Relaxed structures: Au3Ta on amorphous ZrO2

The learned potential PET-MAD made the oxide and the electrode by melting and quenching. DFT then relaxed the atoms toward forces of 0.1 eV/Å.

A periodic stack of oxide and electrode (Au53O84Ta17Zr42), relaxed in r2SCAN:
196
Lattice="10.5 0 0 0 10.5 0 0 0 27.0086" pbc="T T T"
Zr 1.965 7.701 0.028
Zr 1.585 2.189 0.079
O 0.329 8.861 0.077
Zr 9.492 10.236 0.348
Zr 9.502 5.279 0.506
Zr 7.112 2.976 0.616
O 2.92 3.809 0.598
O 0.746 6.241 0.957
O 3.054 1.089 1.058
O 5.685 9.675 1.056
O 3.399 6.319 1.171
O 0.475 3.597 1.259
O 2.89 8.918 1.366
O 0.442 0.978 1.482
O 6.009 7.087 1.473
O 8.353 1.347 1.646
O 5.657 4.263 1.644
O 5.773 1.662 1.673
O 8.384 9.164 1.784
O 8.36 4.095 1.908
Zr 1.986 4.957 2.056
O 8.896 6.508 2.203
Zr 4.243 7.777 2.513
Zr 2.099 0.129 2.567
Zr 6.881 10.424 2.566
Zr 7.027 5.704 2.712
Zr 9.886 2.402 2.769
Zr 5.123 2.954 3.226
O 3.272 4.061 3.411
O 0.556 9.074 3.361
O 2.579 6.657 3.519
Zr 9.204 8.081 3.467
O 3.641 1.465 3.587
O 5.532 9.031 3.648
O 0.324 4.173 3.683
O 5.202 6.353 3.713
O 1.124 1.52 3.864
O 3.069 9.432 3.903
O 6.735 4.034 4.036
O 6.115 1.133 4.176
O 7.601 6.962 4.323
O 8.058 9.614 4.286
O 9.114 1.584 4.488
O 0.017 6.902 4.929
Zr 1.705 8.144 4.904
Zr 4.401 0.086 4.987
Zr 2.558 2.802 5.095
Zr 3.841 5.641 5.096
O 4.562 3.57 5.388
Zr 6.066 7.785 5.396
Zr 0.055 4.887 5.49
O 3.748 7.67 5.652
Zr 7.588 0.583 5.781
Zr 0.232 0.898 5.789
O 2.106 4.917 5.821
O 3.064 1.142 6.063
O 0.743 2.813 6.138
Zr 6.698 4.114 6.09
O 8.675 4.641 6.135
O 1.132 9.6 6.104
O 5.91 9.805 6.143
O 5.619 5.91 6.225
O 6.818 2.222 6.537
O 9.202 0.494 6.94
Au 7.852 7.627 7.603
Au 8.834 4.48 8.484
Au 4.359 2.157 8.601
Au 1.999 9.407 8.629
Au 4.743 9.977 8.734
Au 3.476 4.709 8.853
Au 5.145 7.327 9.034
Au 6.185 4.243 9.102
Au 1.823 1.631 9.238
Au 9.548 1.806 9.178
Au 6.884 1.43 9.306
Au 9.852 8.101 9.477
Au 0.837 4.22 9.564
Au 1.947 6.856 9.596
Ta 7.323 9.205 9.762
Au 7.635 6.308 10.379
Au 0.331 10.238 10.732
Ta 3.521 8.749 10.926
Ta 8.792 3.729 11.081
Au 4.947 5.554 11.217
Au 3.782 2.693 11.372
Au 10.163 6.077 11.536
Au 5.37 0.306 11.55
Ta 8.393 0.629 11.558
Ta 5.985 8.061 11.826
Au 0.437 2.222 11.862
Au 6.429 2.862 11.988
Au 2.193 4.926 11.989
Ta 8.729 8.408 12.2
Au 1.135 8.196 12.388
Au 2.567 0.341 12.521
Au 3.569 6.959 13.229
Au 7.636 4.968 13.322
Au 10.429 4.243 13.607
Ta 4.647 4.357 13.602
Ta 0.104 0.209 13.824
Ta 8.53 2.135 13.776
Ta 4.439 9.451 13.835
Au 7.206 10.125 13.79
Ta 2.382 2.878 13.864
Au 6.936 7.4 14.351
Au 5.37 1.808 14.613
Au 9.564 8.334 14.952
Au 1.899 8.584 15.011
Ta 2.238 5.312 15.262
Au 2.771 0.685 15.547
Ta 0.314 2.307 15.703
Au 5.907 5.068 15.807
Au 10.02 5.651 15.844
Au 4.341 7.452 15.818
Au 8.513 0.568 16.126
Au 8.055 3.371 16.106
Au 5.773 9.848 16.154
Ta 3.598 3.301 16.31
Ta 0.476 10.178 16.859
Au 7.891 6.968 17.026
Au 0.99 7.282 17.527
Au 1.117 4.003 17.733
Au 3.367 5.91 17.864
Au 2.922 9.28 17.925
Au 4.628 1.085 17.957
Ta 1.822 1.424 18.348
Au 5.589 8.046 18.327
Au 9.034 4.672 18.441
Au 9.405 8.829 18.472
Au 7.176 10.403 18.538
Ta 9.569 1.937 18.59
Au 6.821 2.658 18.63
Au 6.226 5.342 18.579
Au 4.007 3.471 19.062
O 1.771 0.89 20.235
O 9.645 1.911 20.491
O 9.784 6.964 20.57
O 2.458 7.595 20.636
O 1.117 4.443 20.776
O 4.556 9.921 20.847
Zr 6.449 9 21.044
Zr 2.558 9.525 20.971
O 4.199 4.796 21.076
O 7.877 4.254 21.22
O 6.893 0.71 21.349
Zr 9.721 5.144 21.331
Zr 1.209 2.532 21.541
O 6.086 7.138 21.453
Zr 2.609 5.882 21.624
Zr 6.052 5.165 21.675
Zr 8.038 2.3 21.967
O 3.225 1.992 22.056
O 8.23 8.984 22.087
Zr 4.997 0.936 22.241
O 0.898 9.406 22.205
Zr 9.964 7.976 22.267
O 6.021 2.851 22.399
O 10.009 3.325 22.646
O 0.77 6.313 22.774
O 8.763 6.252 22.932
O 2.159 4.081 23.06
O 5.858 9.567 23.091
O 3.187 9.847 23.087
O 3.509 6.772 23.198
O 1.053 1.443 23.401
O 8.466 1.124 23.688
O 6.086 5.232 23.663
Zr 2.887 2.412 24.096
O 7.971 3.596 24.097
Zr 7.842 9.62 24.073
O 4.763 1.504 24.173
Zr 4.26 8.351 24.166
O 9.873 9.036 24.198
Zr 1.209 10.049 24.235
Zr 5.963 3.213 24.515
Zr 1.278 5.262 24.493
Zr 9.674 2.578 24.722
Zr 7.86 5.806 24.666
O 7.096 7.765 24.654
O 4.047 3.838 25.104
O 2.394 8.647 25.218
O 1.167 3.296 25.328
O 9.939 5.374 25.345
O 2.667 1.022 25.629
O 5.135 9.551 25.664
O 2.454 6.02 25.83
O 10.43 0.943 25.854
O 4.914 7.029 25.945
O 6.253 1.813 26.143
O 6.36 4.453 26.191
O 7.916 9.756 26.157
O 8.888 3.265 26.53
Zr 4.38 5.173 26.687
O 8.02 6.476 26.692
Zr 6.54 8.113 26.738
Zr 4.737 0.597 26.802

A periodic stack of oxide and electrode (Au53O84Ta17Zr42), relaxed in r2SCAN:
196
Lattice="10.5 0 0 0 10.5 0 0 0 27.3654" pbc="T T T"
Zr 6.431 8.281 0.147
Zr 7.694 1.626 0.375
Zr 3.824 10.326 0.416
Zr 3.472 3.203 0.553
O 0.03 5.145 0.607
O 7.089 3.6 0.938
O 6.909 10.287 0.886
Zr 9.59 6.745 1.114
O 1.593 2.504 1.168
O 5.722 6.473 1.164
O 9.477 2.598 1.298
O 1.994 10.086 1.331
O 4.694 8.754 1.361
O 4.424 1.435 1.726
O 2.168 7.319 1.725
O 7.892 8.093 1.698
O 3.845 4.639 1.939
O 10.074 10.481 1.864
Zr 4.039 7.017 2.304
O 8.509 5.521 2.472
O 7.532 1.486 2.573
Zr 8.185 9.859 2.557
Zr 0.58 1.759 2.7
Zr 8.029 3.533 2.812
Zr 1.407 8.744 2.925
O 10.108 7.617 3.057
Zr 5.519 1.135 3.53
O 3.352 8.564 3.653
O 6.457 9.861 3.748
O 9.857 2.99 3.803
O 5.941 3.24 3.769
O 1.173 0.17 3.922
O 2.304 2.764 3.879
Zr 3.809 4.257 3.927
O 5.017 6.126 4.042
O 2.452 5.733 4.168
Zr 8.776 6.481 4.246
O 8.97 10.084 4.519
O 8.019 4.484 4.745
O 3.957 0.689 4.787
O 7.44 7.612 5.197
O 1.244 8.4 5.239
O 6.625 1.283 5.486
O 10.167 5.827 5.505
Zr 3.38 9.288 5.541
O 4.222 3.3 5.729
Zr 0.214 10.211 5.73
Zr 2.531 2.073 5.788
Zr 9.94 3.627 5.785
Zr 5.524 6.901 5.811
Zr 7.252 9.862 5.752
O 0.364 1.77 5.947
Zr 6.561 3.356 5.894
Zr 1.697 6.176 5.892
O 5.359 9.002 6.029
O 1.507 4.136 6.203
O 3.495 7.207 6.247
O 2.167 0.091 6.54
O 6.067 5.202 6.634
O 8.353 3.105 6.849
O 9.158 9.477 6.952
Au 4.85 2.366 8.528
Au 6.877 0.144 8.645
Ta 9.219 9.039 8.811
Au 0.539 4.631 8.947
Au 6.162 5.175 8.927
Au 8.813 6.307 8.893
Au 6.569 7.963 8.911
Au 2.133 2.339 9.096
Au 0.982 7.424 9.064
Au 3.782 7.554 9.137
Au 1.316 10.204 9.053
Au 4.104 10.292 9.066
Au 3.365 4.84 9.161
Au 7.566 2.749 9.296
Au 9.511 0.945 10.269
Ta 5.213 3.511 11.048
Ta 7.883 4.879 11.144
Au 5.783 0.781 11.284
Ta 4.903 6.066 11.341
Au 8.04 9.201 11.315
Au 10.326 3.359 11.396
Au 1.747 5.451 11.376
Ta 9.867 6.924 11.42
Au 5.346 8.677 11.545
Ta 0.354 9.385 11.504
Au 2.866 10.36 11.573
Au 2.684 2.617 11.937
Ta 7.818 2.372 12.183
Au 2.927 7.73 12.583
Au 7.378 6.968 12.761
Au 9.979 1.047 13.243
Ta 3.495 4.81 13.352
Ta 6.274 4.547 13.486
Ta 4.998 2.074 13.562
Au 9.107 4.576 13.748
Ta 7.174 10.498 13.71
Au 0.783 6.521 13.785
Au 9.419 8.683 13.752
Au 4.377 9.928 13.918
Au 1.51 9.772 14.136
Au 5.152 6.96 14.429
Au 2.468 2.188 14.814
Ta 7.541 2.356 15.041
Au 10.267 2.647 15.588
Au 2.903 6.078 15.701
Au 6.554 8.928 15.815
Ta 4.578 3.563 15.884
Au 8.582 7.197 15.891
Ta 9.186 10.483 15.895
Ta 5.225 0.8 16.14
Au 6.989 4.999 16.103
Au 0.074 5.354 16.126
Au 3.377 8.797 16.153
Ta 0.582 8.264 16.457
Au 1.33 0.506 16.718
Au 1.895 3.592 17.319
Au 6.614 2.584 17.705
Au 3.566 1.586 18.116
Au 4.44 6.9 18.096
Au 7.373 10.424 18.096
Au 9.323 1.932 18.151
Ta 1.836 6.173 18.256
Au 7.032 7.63 18.367
Au 4.834 9.722 18.513
Au 4.387 4.228 18.563
Au 9.774 7.166 18.622
Au 10.007 9.842 18.637
Au 9.922 4.459 18.712
Au 2.119 8.944 18.672
Au 7.17 4.947 18.968
O 1.965 6.138 20.192
O 3.583 9.152 20.81
O 4.666 3.568 20.858
O 1.166 3.338 21.021
O 8.021 2.15 21.098
O 9.496 6.619 21.071
O 7.276 8.651 21.086
O 9.786 0.068 21.225
Zr 0.349 5.235 21.341
Zr 7.518 0.062 21.374
O 5.701 0.867 21.541
Zr 10.026 2.188 21.458
Zr 3.08 7.345 21.486
Zr 6.432 3.39 21.794
O 2.791 1.603 21.89
Zr 3.077 3.542 22.101
Zr 3.964 0.091 22.185
O 4.464 6.27 22.205
Zr 7.95 7.127 22.217
O 9.573 3.98 22.411
O 7.037 5.208 22.446
O 1.877 5.287 22.712
O 1.598 8.12 22.664
Zr 0.185 9.726 22.874
O 9.27 8.398 23.197
O 10.13 1.377 23.366
O 4.927 3.786 23.367
O 4.222 8.9 23.52
O 7.528 10.461 23.454
O 6.475 7.693 23.608
O 2.064 10.322 23.647
O 7.313 2.628 23.669
O 4.622 0.946 24.112
O 2.53 3.188 24.14
Zr 5.436 6.038 24.06
O 8.77 6.226 24.131
Zr 8.627 4.243 24.268
Zr 2.508 8.357 24.646
Zr 5.985 9.517 24.557
O 3.447 6.491 24.735
Zr 8.733 0.955 24.887
Zr 2.438 1.347 24.933
Zr 1.84 5.166 24.869
Zr 5.567 2.639 24.981
O 10.224 9.762 24.978
O 6.74 4.627 25.124
O 0.937 7.093 25.091
O 0.006 4.423 25.161
Zr 9.313 7.786 25.3
O 7.597 8.888 25.762
O 6.763 1.234 25.871
O 8.815 2.836 25.947
O 5.698 6.826 26.011
O 0.862 1.527 26.128
O 2.352 9.722 26.194
O 5.04 9.476 26.312
O 3.727 1.576 26.522
O 4.954 3.831 26.614
O 2.195 4.149 26.628
O 9.093 0.478 26.857
O 8.211 6.475 26.945
Zr 0.158 3.404 27.061
Zr 6.471 5.228 27.134
O 10.234 8.276 27.232
Zr 0.438 10.166 27.183

A periodic stack of oxide and electrode (Au53O84Ta17Zr42), relaxed in r2SCAN:
196
Lattice="10.5 0 0 0 10.5 0 0 0 27.4186" pbc="T T T"
O 9.017 4.271 0.024
Zr 6.63 6.2 0.043
Zr 8.281 9.314 0.001
O 4.005 3.184 0.071
Zr 1.707 5.574 0.139
Zr 7.914 2.463 0.208
Zr 3.786 8.476 0.165
O 0.574 0.993 0.365
Zr 2.119 2.322 0.649
O 6.047 1.692 0.758
O 4.899 6.759 0.776
O 8.489 0.63 0.904
O 6.697 4.29 1.054
O 2.476 7.155 1.325
O 6.756 8.984 1.322
O 8.118 6.637 1.424
O 1.93 4.141 1.585
O 0.171 6.088 1.584
O 3.633 1.275 1.802
Zr 5.059 3.415 1.816
O 9.497 9.004 1.784
Zr 5.565 0.1 2.076
Zr 9.045 4.866 2.08
Zr 10.085 0.62 2.193
O 8.841 2.705 2.199
O 4.14 9.052 2.294
Zr 0.703 7.801 2.56
O 1.239 1.927 2.703
O 1.228 9.802 2.733
O 4.02 4.849 2.885
Zr 4.152 6.91 2.905
Zr 7.773 8.145 2.964
O 5.745 2.157 3.205
O 6.209 6.826 3.163
Zr 2.686 0.543 3.505
O 7.005 10.046 3.496
Zr 1.838 3.871 3.653
O 10.31 4.175 3.656
O 7.729 4.636 3.795
O 2.175 7.181 3.882
O 9.698 7.528 3.96
O 9.535 0.874 4.125
O 3.189 2.49 4.274
Zr 8.721 2.839 4.404
O 4.45 0.154 4.561
Zr 6.568 5.897 5.031
O 4.517 6.774 5.005
O 7.386 8.046 5.08
Zr 5.102 2.504 5.183
O 1.852 0.284 5.432
O 7.125 1.732 5.429
O 2.1 4.758 5.402
Zr 7.093 10.154 5.527
O 5.578 4.317 5.7
Zr 2.656 6.565 5.761
O 9.947 2.586 5.966
Zr 10.492 0.717 6.057
Zr 9.267 7.579 6.054
O 8.247 5.928 6.196
O 9.013 9.756 6.175
O 0.778 7.384 6.518
Zr 3.809 10.309 6.519
O 5.674 9.656 6.779
O 4.348 1.693 6.857
O 2.959 8.415 6.878
Ta 1.625 8.078 8.248
Au 2.094 5.266 8.504
Au 0.715 0.072 8.639
Au 4.883 5.213 8.728
Au 9.722 5.25 8.717
Au 9.703 2.434 8.873
Au 7.287 6.634 8.858
Au 9.442 8.341 8.916
Au 1.97 2.485 8.988
Au 4.82 8.107 8.978
Au 5.019 2.266 9.068
Au 7.326 3.835 9.102
Au 3.328 10.443 9.489
Au 7.062 9.506 9.95
Ta 3.324 6.562 10.646
Au 0.63 6.737 10.631
Au 7.195 1.689 10.847
Au 3.554 3.794 10.822
Au 9.557 0.069 10.903
Au 6.159 6.949 11.344
Au 8.713 5.394 11.388
Au 1.529 9.25 11.363
Au 9.875 2.765 11.618
Ta 4.255 8.999 11.621
Au 4.557 1.303 11.817
Ta 1.803 1.44 11.803
Au 8.493 8.301 12.127
Au 1.345 4.66 12.278
Au 4.689 5.282 12.899
Au 6.5 10.174 12.886
Au 6.809 3.416 13.08
Au 2.583 7.265 13.247
Ta 10.262 6.784 13.471
Au 8.521 1.304 13.632
Au 3.137 3.06 13.619
Ta 2.861 10.177 13.747
Ta 7.448 6.036 13.772
Au 0.031 9.734 13.782
Ta 9.473 4.158 14.007
Au 5.374 7.966 13.969
Ta 0.68 1.972 14.292
Ta 8.355 8.573 14.937
Ta 1.489 5.106 14.99
Au 4.308 1.375 15.423
Au 5.112 4.06 15.355
Ta 1.352 7.926 15.685
Au 6.676 0.001 15.82
Au 3.703 6.423 15.902
Au 7.653 3.731 16.063
Au 4.061 9.233 16.096
Ta 1.604 0.196 16.221
Ta 9.211 1.137 16.188
Ta 9.496 6.421 16.242
Au 6.58 6.764 16.228
Au 2.403 3.001 16.649
Au 10.295 3.609 16.683
Au 9.93 9.097 17.22
Au 5.731 2.295 17.791
Au 1.504 5.962 17.795
Au 4.116 4.599 18.148
Au 4.848 7.391 18.342
Au 2.195 8.736 18.291
Ta 7.823 0.056 18.406
Ta 8.341 2.704 18.542
Au 8.004 7.689 18.502
Au 0.086 1.024 18.627
Au 2.804 1.055 18.602
Au 6.712 5.106 18.602
Au 5.128 10.084 18.589
Au 9.44 5.348 18.821
O 7.849 0.075 20.375
O 7.821 2.787 20.463
Zr 6.179 1.464 20.565
O 2.764 4.905 20.793
O 5.141 6.71 20.825
O 4.814 2.748 21.291
Zr 4.615 4.846 21.263
O 1.258 7.394 21.384
O 7.575 8.188 21.447
O 0.246 10.294 21.523
O 0.181 3.3 21.557
Zr 1.042 5.448 21.604
O 5.336 0.038 21.736
O 9.38 5.489 21.743
Zr 5.463 8.445 21.652
Zr 8.826 9.846 22.036
Zr 8.724 3.515 22.112
O 2.66 0.324 22.287
O 6.887 4.913 22.448
Zr 1.626 9.02 22.497
Zr 0.893 1.615 22.624
O 3.646 8.263 22.65
Zr 8.024 6.654 22.736
O 9.154 1.45 22.791
Zr 4.257 1.429 23.002
O 2.616 2.703 22.962
O 6.46 2.146 23.136
O 9.654 8.208 23.101
O 4.377 5.137 23.364
O 1.744 5.45 23.487
O 6.121 7.654 23.491
O 7.559 10.004 23.634
O 0.809 0.105 24.106
O 8.302 3.59 24.152
Zr 3.519 6.874 24.226
O 0.528 3.109 24.257
Zr 6.098 4.038 24.273
O 1.694 7.957 24.312
Zr 7.865 1.396 24.509
O 8.989 6.048 24.467
O 4.912 0.278 24.638
O 4.34 2.888 24.722
Zr 2.445 3.868 24.674
Zr 10.32 7.524 24.95
Zr 6.134 9.108 25.004
Zr 9.797 4.144 25.531
O 4.443 8.025 25.626
O 6.333 5.322 25.708
O 6.603 2.563 25.835
O 2.973 5.669 25.854
O 9.182 2.084 26.017
Zr 1.099 0.003 26.077
O 7.278 0.025 26.074
O 9.904 9.091 26.143
O 0.254 6.019 26.228
O 2.69 1.293 26.256
O 7.244 7.887 26.298
Zr 4.827 1.521 26.41
O 1.34 3.698 26.555
O 2.033 9.001 26.873
O 4.835 10.152 27.353

A periodic stack of oxide and electrode (Au53O84Ta17Zr42), relaxed in r2SCAN:
196
Lattice="10.5 0 0 0 10.5 0 0 0 27.5013" pbc="T T T"
Zr 3.519 7.377 0.325
Zr 8.549 8.977 0.258
Zr 6.657 5.668 0.37
O 2.341 0.57 0.46
Zr 9.593 4.11 0.505
O 4.625 9.131 0.596
O 8.259 2.324 0.711
O 0.846 2.809 0.682
O 1.777 8.281 0.918
Zr 6.184 2.269 1.15
O 0.451 5.353 1.074
O 7.107 7.761 1.134
O 10.266 10.498 1.102
O 4.908 6.265 1.303
O 9.643 7.896 1.538
O 2.873 4.132 1.573
O 6.006 4.165 1.748
O 8.212 5.38 1.833
O 7.686 10.186 1.815
O 5.009 0.912 2.058
Zr 1.724 9.954 2.115
Zr 0.88 6.846 2.317
Zr 5.782 9.423 2.325
Zr 9.146 1.221 2.459
O 9.642 3.283 2.628
O 3.045 6.95 2.614
Zr 1.355 3.265 2.798
Zr 4.096 5.067 2.866
Zr 8.224 7.327 3.021
O 0.86 1.154 3.125
O 7.224 2.086 3.133
O 3.667 9.648 3.231
Zr 7.546 4.149 3.383
O 1.541 5.123 3.555
O 6.206 7.923 3.622
O 1.239 8.716 3.618
O 3.353 2.867 3.654
O 10.056 6.769 3.801
O 5.629 4.409 4.09
Zr 4.154 1.108 4.224
O 6.105 10.415 4.367
O 9.158 0.902 4.484
O 7.825 5.85 4.473
Zr 3.153 7.898 4.542
O 8.496 8.633 4.591
O 3.681 5.777 4.838
O 0.848 3.087 4.983
O 2.557 0.623 5.278
Zr 0.64 1.128 5.314
Zr 7.302 1.436 5.295
O 7.95 3.404 5.342
O 5.334 2.159 5.58
Zr 1.542 5.038 5.611
Zr 10.121 7.772 5.649
Zr 6.58 8.671 5.628
O 1.664 7.198 5.726
O 4.629 8.448 5.767
Zr 4.765 4.202 5.932
O 10.153 5.638 6.184
O 0.202 9.706 6.343
Zr 8.114 5.147 6.396
O 2.908 4.105 6.677
O 6.148 5.357 6.684
O 7.252 10.403 6.71
O 8.237 7.342 6.801
Au 9.729 1.991 7.953
Ta 10.45 9.765 8.264
Ta 7.691 0.051 8.627
Ta 8.712 7.758 8.719
Au 7.114 2.785 8.78
Au 4.817 0.701 8.898
Au 9.406 4.663 8.932
Au 0.943 6.973 8.897
Au 5.95 8.38 8.887
Au 1.891 1.521 9.001
Au 4.433 3.643 9.006
Au 3.837 6.501 9.025
Au 2.584 9.363 9.245
Au 1.634 4.269 9.254
Au 6.666 5.58 9.401
Au 9.995 0.82 10.649
Au 6.746 1.14 11.132
Au 3.696 2.035 11.14
Au 9.343 6.361 11.075
Ta 0.308 8.773 11.073
Au 8.123 9.184 11.111
Au 8.522 3.318 11.207
Au 5.011 9.484 11.323
Au 4.355 5.155 11.439
Au 2.842 7.572 11.425
Au 1.27 5.001 12.163
Au 2.004 0.158 12.424
Au 6.101 3.499 12.742
Au 0.309 2.387 12.775
Au 5.772 7.051 13.097
Ta 4.825 0.972 13.432
Ta 3.364 3.482 13.485
Au 8.572 7.464 13.461
Au 0.863 7.641 13.512
Ta 9.969 10.188 13.488
Au 8.032 1.67 13.577
Au 9.108 4.68 13.55
Ta 6.887 9.65 13.591
Ta 3.749 8.959 13.733
Ta 3.257 6.156 13.81
Ta 0.988 3.966 14.881
Au 6.293 5.159 15.16
Au 2.883 1.633 15.486
Au 1.683 9.619 15.499
Au 0.033 1.369 15.604
Au 5.615 2.483 15.551
Ta 6.653 7.874 15.775
Ta 9.427 8.637 15.818
Au 8.475 3.271 15.871
Ta 5.115 10.137 15.877
Ta 7.821 0.325 16.007
Ta 3.581 4.491 16.02
Ta 9.026 6.032 15.954
Au 1.217 6.378 15.962
Au 3.777 7.555 16.121
Au 1.63 3.172 17.584
Au 0.979 8.295 18.027
Au 6.818 1.978 18.192
Au 7.571 4.754 18.165
Au 4.092 1.562 18.327
Au 10.3 5.21 18.328
Au 5.597 6.945 18.263
Au 8.49 7.39 18.297
Au 3.747 9.322 18.294
Au 6.545 9.624 18.287
Au 9.597 2.276 18.367
Au 2.742 5.946 18.36
Au 9.299 10.053 18.407
Au 4.881 4.178 18.477
Au 1.494 0.548 18.554
O 0.314 4.612 20.739
O 3.965 9.349 20.806
O 10.111 9.74 20.887
O 7.585 5.39 21.044
O 1.714 7.368 20.962
O 2.81 2.654 21.129
Zr 3.11 0.695 21.21
Zr 2.25 4.477 21.266
O 3.92 5.666 21.259
O 5.651 7.586 21.329
O 7.455 0.276 21.663
O 8.308 2.698 21.753
Zr 9.174 4.585 21.827
Zr 3.475 7.61 21.87
Zr 5.881 9.522 21.858
Zr 9.451 0.728 22.086
O 4.959 0.945 22.095
Zr 5.962 5.744 22.061
Zr 0.265 8.204 22.078
O 2.054 10.255 22.573
Zr 6.634 2.048 22.716
O 5.68 3.877 22.771
O 9.647 6.676 22.764
O 0.227 2.133 22.863
O 1.889 4.613 23.235
O 4.43 8.894 23.355
O 9.906 9.625 23.372
O 1.92 7.693 23.537
O 6.964 8.796 23.481
O 4.395 6.305 23.697
O 9.176 4.278 23.865
O 8.134 1.053 24.038
O 6.91 6.07 24.026
Zr 0.527 3.39 24.343
Zr 2.567 9.564 24.457
O 6.26 2.5 24.675
Zr 8.408 9.545 24.711
Zr 2.6 6.062 24.848
Zr 5.628 7.815 24.82
Zr 5.621 4.461 24.921
Zr 9.24 6.139 24.913
O 3.954 0.202 25.297
O 3.692 4.263 25.29
O 0.599 5.421 25.267
O 1.093 10.197 25.602
O 1.704 2.458 25.736
O 3.482 7.937 25.708
O 9.352 8.019 25.732
Zr 7.744 1.995 25.993
O 9.702 2.792 26.094
O 6.919 8.797 26.07
O 5.563 6.243 26.233
O 8.907 0.197 26.422
O 6.647 3.817 26.717
O 8.581 5.495 26.726
Zr 0.472 1.056 26.863
O 2.652 5.777 26.917
O 6.304 0.962 27.045
Zr 2.708 3.655 27.128
Zr 4.247 0.475 27.166
O 4.299 2.523 27.486
